Relaxed structures: P63/mmc Zr(0001) on P42/mnm GeO2(110)

4 cells of Zr(0001) on 2 of GeO2(110), with [1-100] along [001]; the film is strained by +2.6% and −3.9% in the plane and +0.1% along its normal. The learned potential PET-MAD placed the film on the substrate, for up to three pairs of terminations. DFT then relaxed up to 6 Å on each side of the interface, with the rest of the substrate held and the rest of the film rigid, and the same atoms of each slab alone.

The strained slab of P63/mmc Zr(0001) alone (Zr20), relaxed in r2SCAN+rVV10:
20
Lattice="5.7505 0 0 0 6.2219 0 0 0 24" pbc="T T F"
Zr 4.434 0.008 6.949
Zr 1.559 4.675 6.95
Zr 1.558 1.564 6.95
Zr 4.433 3.119 6.951
Zr 2.671 0.008 9.368
Zr 5.545 1.563 9.368
Zr 2.668 3.119 9.369
Zr 5.545 4.675 9.368
Zr 4.381 0.008 12.002
Zr 1.506 1.563 12.002
Zr 4.381 3.119 12.002
Zr 1.506 4.674 12.002
Zr 2.595 0.008 14.611
Zr 5.47 1.563 14.611
Zr 2.595 3.119 14.611
Zr 5.47 4.674 14.611
Zr 4.4 0.004 17.041
Zr 1.524 1.559 17.041
Zr 4.4 3.115 17.041
Zr 1.524 4.67 17.041
